Relaxed point defects in ZnSTe2Ga2Ge2 (P-3m1)

Each is one defect in a periodic cell, named by the atoms that it adds and removes. Nearby atoms may have rearranged, and its site needn't be the most stable one. Unless it was free, the lattice is the bulk crystal's, which may come from another functional.

One Zn vacancy (Ga28Ge28S14Te28Zn13), relaxed in r2SCAN+rVV10:
111
Lattice="8.0264 6.951 0 2.0066 -10.4266 0 -2.0066 -3.4755 -29.4562" pbc="T T T"
Zn 1.948 -8.11 -28.487
Zn 5.927 -8.069 -28.481
Zn 4.039 -4.683 -28.487
Zn 0.027 -4.586 -28.487
Zn 2.015 -1.258 -28.48
Zn 6.099 -1.101 -28.481
S 3.977 -9.322 -28.079
S -0.006 -9.236 -28.066
S 2.005 -5.793 -28.068
S 5.992 -5.813 -28.066
S 0.029 -2.33 -28.066
S 4.075 -2.321 -28.08
S 5.99 1.215 -28.079
Te -0.001 -11.59 -24.946
Te 2.004 -8.114 -24.843
Te 6.017 -8.114 -24.841
Te 0 -4.637 -24.843
Te 4.013 -4.64 -24.842
Te 2.006 -1.165 -24.842
Te 6.02 -1.162 -24.841
Ga 1.974 -10.45 -23.616
Ga -0.001 -6.953 -23.588
Ga 4.01 -6.957 -23.588
Ga 2.007 -3.481 -23.588
Ga 6.051 -3.498 -23.616
Ga 4.012 -0.005 -23.586
Ga 6.019 3.508 -23.616
Ge 1.998 -10.435 -21.172
Ge 0 -6.956 -21.152
Ge 4.012 -6.954 -21.152
Ge 2.005 -3.48 -21.152
Ge 6.026 -3.483 -21.172
Ge 4.012 -0.004 -21.153
Ge 6.019 3.48 -21.172
Ge 4.005 -9.275 -20.358
Ge 6.021 -5.795 -20.35
Ge 4.019 -2.325 -20.358
Ge 6.019 1.162 -20.358
Ge -0.001 -9.274 -20.35
Ge 2.005 -5.796 -20.343
Ge -0.003 -2.319 -20.35
Ga 4.005 -9.275 -17.925
Ga 2.005 -5.796 -17.911
Ga 6.019 -5.795 -17.917
Ga -0.002 -2.32 -17.917
Ga 4.018 -2.324 -17.924
Ga 8.026 -2.322 -17.917
Ga 6.019 1.162 -17.925
Te 2.005 -8.115 -16.634
Te -0.003 -4.636 -16.634
Te 4.014 -4.636 -16.634
Te 8.025 -4.637 -16.634
Te 2.01 -1.164 -16.644
Te 6.019 -1.157 -16.643
Te 4.007 2.312 -16.644
Te 4.018 -9.265 -13.036
Te 2.012 -5.791 -13.035
Te 6.026 -5.79 -13.037
Te 0.006 -2.316 -13.037
Te 4.018 -2.315 -13.033
Te 8.032 -2.315 -13.036
Te 6.023 1.161 -13.037
Ga 2.012 -8.108 -11.754
Ga 0.004 -4.633 -11.756
Ga 4.019 -4.633 -11.755
Ga 8.033 -4.632 -11.756
Ga 2.01 -1.156 -11.755
Ga 6.026 -1.155 -11.755
Ga 4.018 2.32 -11.755
Ge 2.011 -8.107 -9.32
Ge 4.017 -4.632 -9.322
Ge 8.032 -4.631 -9.323
Ge 2.011 -1.154 -9.322
Ge 6.026 -1.156 -9.322
Ge 4.018 2.32 -9.322
Ge 8.031 2.319 -9.323
Ge 2.011 -10.423 -8.511
Ge 4.018 -6.949 -8.511
Ge 2.011 -3.472 -8.516
Ge 6.025 -3.474 -8.516
Ge 4.019 0.003 -8.517
Ge 8.032 0.003 -8.511
Ge 6.025 3.478 -8.514
Ga 2.01 -10.418 -6.07
Ga 4.012 -6.95 -6.07
Ga 2.01 -3.478 -6.079
Ga 6.029 -3.47 -6.079
Ga 4.013 0.007 -6.079
Ga 8.035 0.001 -6.07
Ga 6.024 3.479 -6.076
Te 2.011 -5.787 -4.812
Te 6.023 -5.789 -4.822
Te 4.017 -2.314 -4.826
Te 8.028 -2.315 -4.812
Te 2.012 1.16 -4.812
Te 6.023 1.161 -4.821
Te 8.032 4.637 -4.821
S 2.005 -8.109 -1.833
S 3.999 -4.652 -1.561
S 8.027 -4.611 -1.568
S 6.04 -1.161 -1.561
S 1.996 -1.138 -1.56
S 3.991 2.307 -1.568
S 8.044 2.304 -1.568
Zn 6.023 -5.801 -1.116
Zn 4.011 -2.317 -1.122
Zn 6.024 1.167 -1.116
Zn 8.015 4.635 -1.115
Zn 2 -5.962 -0.959
Zn 8.174 -2.236 -0.96
Zn 1.859 1.248 -0.959
